Relaxed structures from a DFT study of an adlayer of NO on Hf/N-terminated HfN(100)

They can include metastable forms and reference structures, such as a clean host or a free molecule. Learned potentials proposed many of the starting structures, and made any amorphous part.

A slab (Hf40N49O9), relaxed in rev-vdW-DF2 with the first 40 atoms held:
98
Lattice="10.1277 0 0 0 10.1277 0 0 0 25" pbc="T T F"
N 0.01 0 6
Hf 5.074 0 6
N 3.048 1.013 6
Hf 8.112 1.013 6
Hf 1.023 2.026 6
N 6.087 2.026 6
Hf 4.061 3.038 6
N 9.125 3.038 6
N 2.035 4.051 6
Hf 7.099 4.051 6
Hf 0.01 5.064 6
N 5.074 5.064 6
Hf 3.048 6.077 6
N 8.112 6.077 6
N 1.023 7.089 6
Hf 6.087 7.089 6
N 4.061 8.102 6
Hf 9.125 8.102 6
Hf 2.035 9.115 6
N 7.099 9.115 6
Hf 0.01 0 8.265
N 5.074 0 8.265
Hf 3.048 1.013 8.265
N 8.112 1.013 8.265
N 1.023 2.026 8.265
Hf 6.087 2.026 8.265
N 4.061 3.038 8.265
Hf 9.125 3.038 8.265
Hf 2.035 4.051 8.265
N 7.099 4.051 8.265
N 0.01 5.064 8.265
Hf 5.074 5.064 8.265
N 3.048 6.077 8.265
Hf 8.112 6.077 8.265
Hf 1.023 7.089 8.265
N 6.087 7.089 8.265
Hf 4.061 8.102 8.265
N 9.125 8.102 8.265
N 2.035 9.115 8.265
Hf 7.099 9.115 8.265
N 3.041 0.997 10.473
N 6.125 2.056 10.515
Hf 4.067 3.032 10.544
N 9.128 3.021 10.487
N 1.038 7.098 10.511
N 4.038 8.099 10.496
N 7.079 9.097 10.526
N 2.037 4.047 10.576
N 5.058 5.082 10.606
N 8.113 6.081 10.579
Hf 6.04 7.117 10.64
N 0.03 10.119 10.627
Hf 5.042 0.018 10.684
Hf 8.102 1.014 10.657
Hf 7.117 4.045 10.658
Hf 0.02 5.03 10.65
Hf 9.14 8.09 10.651
Hf 1.044 2.01 10.753
Hf 3.018 6.094 10.774
Hf 2.076 9.088 10.86
N 5.205 0.274 12.63
N 4.314 3.119 12.607
N 8.007 0.813 12.699
N 7.093 4.1 12.734
N 10.062 5.053 12.69
N 6.162 7.059 12.695
N 9.169 8.096 12.714
N 1.193 1.92 12.762
N 2.961 6.053 12.823
N 2.072 9.04 12.896
Hf 8.045 6.11 13.023
Hf 10.014 0.006 13.057
Hf 6.215 2.063 13.216
Hf 5.009 5.154 13.256
Hf 6.749 9.127 13.32
Hf 1.989 3.929 13.399
Hf 0.678 6.823 13.726
N 3.871 2.595 13.848
Hf 2.63 0.691 14
Hf 8.952 3.483 14.16
Hf 3.579 7.622 14.333
O 3.779 3.817 14.64
N 5.181 8.966 14.607
N 8.993 6.583 14.772
N 0.592 0.258 14.859
N 7.521 2.288 14.948
N 0.738 3.744 14.975
O 1.242 5.122 14.96
O 8.475 5.26 14.992
N 4.795 6.271 15.111
O 4.129 9.663 15.111
O 6.664 1.291 15.152
O 5.852 5.534 15.175
N 7.5 9.188 15.374
N 2.024 7.509 15.627
O 1.575 0.58 15.725
O 7.722 9.135 16.5
O 1.383 7.641 16.635

A slab (Hf40N49O9), relaxed in rev-vdW-DF2 with the first 40 atoms held:
98
Lattice="10.1277 0 0 0 10.1277 0 0 0 25" pbc="T T F"
N 0.01 0 6
Hf 5.074 0 6
N 3.048 1.013 6
Hf 8.112 1.013 6
Hf 1.023 2.026 6
N 6.087 2.026 6
Hf 4.061 3.038 6
N 9.125 3.038 6
N 2.035 4.051 6
Hf 7.099 4.051 6
Hf 0.01 5.064 6
N 5.074 5.064 6
Hf 3.048 6.077 6
N 8.112 6.077 6
N 1.023 7.089 6
Hf 6.087 7.089 6
N 4.061 8.102 6
Hf 9.125 8.102 6
Hf 2.035 9.115 6
N 7.099 9.115 6
Hf 0.01 0 8.265
N 5.074 0 8.265
Hf 3.048 1.013 8.265
N 8.112 1.013 8.265
N 1.023 2.026 8.265
Hf 6.087 2.026 8.265
N 4.061 3.038 8.265
Hf 9.125 3.038 8.265
Hf 2.035 4.051 8.265
N 7.099 4.051 8.265
N 0.01 5.064 8.265
Hf 5.074 5.064 8.265
N 3.048 6.077 8.265
Hf 8.112 6.077 8.265
Hf 1.023 7.089 8.265
N 6.087 7.089 8.265
Hf 4.061 8.102 8.265
N 9.125 8.102 8.265
N 2.035 9.115 8.265
Hf 7.099 9.115 8.265
N 9.097 3.045 10.525
N 8.113 6.091 10.53
N 7.12 9.128 10.486
Hf 5.08 0.006 10.597
N 3.043 1.007 10.577
Hf 8.143 0.991 10.606
Hf 1.013 2.029 10.614
N 6.101 2.041 10.617
N 2.025 4.041 10.565
Hf 7.102 4.068 10.583
N 5.06 5.067 10.633
N 1.011 7.082 10.608
Hf 6.1 7.128 10.594
N 4.063 8.094 10.6
Hf 2.054 9.115 10.643
N 0.029 10.104 10.568
Hf 4.015 3.014 10.651
Hf 10.12 5.046 10.667
Hf 3.026 6.056 10.677
Hf 9.113 8.098 10.669
N 5.187 0.076 12.63
N 0.758 2.071 12.622
N 7.162 4.128 12.639
N 6.217 7.279 12.636
N 8.254 0.883 12.661
N 10.077 5.122 12.737
N 9.12 8.1 12.734
N 2.021 9.083 12.721
N 4.128 3.022 12.845
N 2.998 6.076 12.757
Hf 6.137 2.066 13.049
Hf 5.06 5.043 13.043
Hf 0.97 7.002 13.1
Hf 0.134 0.024 13.264
Hf 8.993 3.02 13.313
Hf 4.197 7.983 13.337
Hf 7.912 6.155 13.401
Hf 3.197 0.737 13.486
Hf 7.031 9.298 13.479
Hf 1.852 3.708 13.559
N 7.451 2.306 14.649
N 6.212 5.623 14.624
N 2.258 2.064 14.735
O 4.91 6.254 14.687
O 1.437 0.887 14.768
O 6.773 1.071 14.758
N 10.108 3.84 14.834
O 5.344 8.941 14.826
N 4.006 9.429 14.788
N 1.359 7.016 15.119
N 9.044 6.729 15.207
N 9.936 9.048 15.17
O 0.922 4.575 15.288
N 7.88 8.614 15.325
O 1.476 7.102 16.276
O 0.043 9.089 16.322
O 9.15 6.611 16.371
O 7.781 8.598 16.496
